Relaxed crystal structures

CsBaPS4 (Pnma), relaxed in r2SCAN+rVV10:
{"group": "Pnma", "cell": {"a": 11.635, "b": 6.81, "c": 10.017}, "sites": [["Cs", "4c", 0.0699, 0.25, 0.1386], ["Ba", "4c", 0.1513, 0.25, 0.5978], ["P", "4c", 0.323, 0.25, 0.883], ["S", "4c", 0.4106, 0.25, 0.0602], ["S", "4c", 0.4299, 0.25, 0.7206], ["S", "8d", 0.2231, 0.0042, 0.87]]}

Ba2GeS4 (Pnma), relaxed in r2SCAN+rVV10:
{"group": "Pnma", "cell": {"a": 8.964, "b": 6.831, "c": 12.278}, "sites": [["Ba", "4c", 0.6264, 0.25, 0.4177], ["Ba", "4c", 0.9812, 0.25, 0.6704], ["Ge", "4c", 0.2276, 0.25, 0.4247], ["S", "4c", -0.0159, 0.25, 0.4047], ["S", "4c", 0.3122, 0.25, 0.594], ["S", "8d", 0.3259, -0.0131, 0.353]]}

RaBaSiS4 (Pnma), relaxed in r2SCAN+rVV10:
{"group": "Pnma", "cell": {"a": 9.05, "b": 6.829, "c": 11.977}, "sites": [["Ra", "4c", 0.6365, 0.25, 0.4024], ["Ba", "4c", 0.9825, 0.25, 0.6706], ["Si", "4c", 0.233, 0.25, 0.4222], ["S", "4c", 0.0004, 0.25, 0.403], ["S", "4c", 0.3103, 0.25, 0.5893], ["S", "8d", 0.319, -0.0047, 0.3477]]}

RaBaSiS4 (Pnma), relaxed in r2SCAN+rVV10:
{"group": "Pnma", "cell": {"a": 9.027, "b": 6.805, "c": 12.269}, "sites": [["Ba", "4c", 0.6317, 0.25, 0.4162], ["Ra", "4c", 0.978, 0.25, 0.6718], ["Si", "4c", 0.2342, 0.25, 0.4245], ["S", "4c", 0.0016, 0.25, 0.4009], ["S", "4c", 0.3096, 0.25, 0.5887], ["S", "8d", 0.3299, -0.0032, 0.3554]]}

Ba2SiS4 (Pnma), relaxed in r2SCAN+rVV10:
{"group": "Pnma", "cell": {"a": 17.026, "b": 6.73, "c": 6.515}, "sites": [["Ba", "4c", 0.0188, 0.25, 0.3108], ["Ba", "4c", 0.2054, 0.75, 0.0066], ["Si", "4c", 0.8937, 0.75, 0.2037], ["S", "4c", 0.0191, 0.75, 0.1701], ["S", "4c", 0.8262, 0.75, -0.068], ["S", "8d", 0.8623, 0.4985, 0.3803]]}

RaBaSiS4 (Pnma), relaxed in r2SCAN+rVV10:
{"group": "Pnma", "cell": {"a": 17.194, "b": 6.772, "c": 6.657}, "sites": [["Ra", "4c", 0.0189, 0.25, 0.3103], ["Ba", "4c", 0.2056, 0.75, 0.0033], ["Si", "4c", 0.8914, 0.75, 0.2043], ["S", "4c", 0.0163, 0.75, 0.1735], ["S", "4c", 0.8253, 0.75, -0.0629], ["S", "8d", 0.8591, 0.4999, 0.3761]]}

RaBaSiS4 (Pnma), relaxed in r2SCAN+rVV10:
{"group": "Pnma", "cell": {"a": 17.375, "b": 6.788, "c": 6.459}, "sites": [["Ba", "4c", 0.0179, 0.25, 0.3104], ["Ra", "4c", 0.2024, 0.75, 0.0284], ["Si", "4c", 0.8934, 0.75, 0.2072], ["S", "4c", 0.0164, 0.75, 0.173], ["S", "4c", 0.8281, 0.75, -0.0685], ["S", "8d", 0.8637, 0.4979, 0.3829]]}

RaBaSiS4 (Pnma), relaxed in r2SCAN+rVV10:
{"group": "Pnma", "cell": {"a": 11.006, "b": 6.751, "c": 10.125}, "sites": [["Ra", "4c", 0.0897, 0.25, 0.1654], ["Ba", "4c", 0.1471, 0.25, 0.6057], ["Si", "4c", 0.3085, 0.25, 0.8959], ["S", "4c", 0.4092, 0.25, 0.0758], ["S", "4c", 0.4164, 0.25, 0.7222], ["S", "8d", 0.1993, -0.0066, 0.8918]]}

RaBaSiS4 (Pnma), relaxed in r2SCAN+rVV10:
{"group": "Pnma", "cell": {"a": 13.064, "b": 6.684, "c": 8.939}, "sites": [["Ba", "4c", 0.1554, 0.25, 0.5077], ["Ra", "4c", 0.9481, 0.25, 0.1393], ["Si", "4c", 0.0951, 0.75, 0.273], ["S", "4c", 0.0892, 0.75, 0.5105], ["S", "4c", 0.9422, 0.75, 0.1827], ["S", "8d", 0.1685, 0.4937, 0.1872]]}

RaBaSiSeS3 (Pnma), relaxed in r2SCAN+rVV10:
{"group": "Pnma", "cell": {"a": 17.48, "b": 6.824, "c": 6.631}, "sites": [["Ba", "4c", 0.0197, 0.25, 0.3116], ["Ra", "4c", 0.2082, 0.75, -0.0034], ["Si", "4c", 0.8924, 0.75, 0.2064], ["Se", "4c", 0.0233, 0.75, 0.1727], ["S", "4c", 0.8277, 0.75, -0.0629], ["S", "8d", 0.8651, 0.5004, 0.3814]]}
